Relaxed structures: P63/mmc Cr2AlC(0001) on Fddd TiSi2(001)

3 cells of Cr2AlC(0001) on 1 of TiSi2(001), with [01-10] along [110]; the film is strained by −2.3% and −2.9% in the plane and +1.2% along its normal. The learned potential PET-MAD placed the film on the substrate, for up to three pairs of terminations. DFT then relaxed up to 6 Å on each side of the interface, with the rest of the substrate held and the rest of the film rigid, and the same atoms of each slab alone.

The interface (6 Al, 6 C, 12 Cr, 12 Si and 6 Ti atoms), relaxed in r2SCAN+rVV10:
42
Lattice="4.7565 0 0 2.3574 4.1312 0 0 0 38.4" pbc="T T F"
Si 2.381 1.488 7.514
Si 4.732 2.642 7.516
Ti 7.11 4.13 7.491
Si 4.777 1.376 9.622
Si 2.334 2.752 9.621
Ti 4.735 4.131 9.595
Si 1.158 0.661 11.727
Ti 3.556 2.065 11.729
Si 5.951 3.47 11.727
Ti 5.935 2.068 13.843
Si 3.59 3.475 13.844
Si 3.532 0.661 13.854
Ti 0.013 0.012 15.989
Si 2.415 1.427 15.973
Si 4.708 2.729 15.964
Ti 2.266 0.011 18.066
Si 4.686 1.331 18.197
Si 2.265 2.804 18.198
Cr 1.44 1.382 20.136
Cr 3.809 2.72 20.116
Cr 6.198 4.117 20.188
C 3.036 1.372 21.265
C 5.405 2.734 21.266
C 3.021 4.118 21.261
Cr 4.601 4.117 22.341
Cr 4.622 1.364 22.364
Cr 2.239 2.74 22.364
Al 1.456 1.356 24.463
Al 3.828 2.739 24.462
Al 6.194 4.113 24.462
Cr 4.625 1.359 26.562
Cr 2.24 2.736 26.562
Cr 4.611 4.114 26.562
C 3.039 1.362 27.667
C 5.41 2.739 27.667
C 3.025 4.116 27.667
Cr 1.453 1.362 28.752
Cr 3.824 2.739 28.752
Cr 6.195 4.116 28.752
Al 4.628 1.365 30.934
Al 2.243 2.741 30.934
Al 4.614 4.119 30.934

The strained slab of P63/mmc Cr2AlC(0001) alone (6 Al, 6 C and 12 Cr atoms), relaxed in r2SCAN+rVV10:
24
Lattice="4.7565 0 0 2.3574 4.1312 0 0 0 24" pbc="T T F"
Cr 1.456 1.374 6.655
Cr 3.827 2.752 6.655
Cr 6.198 4.128 6.655
C 3.044 1.37 7.698
C 5.415 2.747 7.698
C 3.03 4.124 7.698
Cr 4.632 1.366 8.817
Cr 2.247 2.743 8.817
Cr 4.618 4.12 8.817
Al 1.46 1.367 10.915
Al 3.831 2.744 10.915
Al 6.202 4.121 10.915
Cr 4.629 1.369 13.012
Cr 2.244 2.746 13.012
Cr 4.615 4.123 13.012
C 3.043 1.371 14.118
C 5.414 2.748 14.118
C 3.029 4.125 14.118
Cr 1.457 1.371 15.202
Cr 3.828 2.749 15.202
Cr 6.199 4.126 15.202
Al 4.632 1.374 17.385
Al 2.247 2.751 17.385
Al 4.618 4.128 17.385
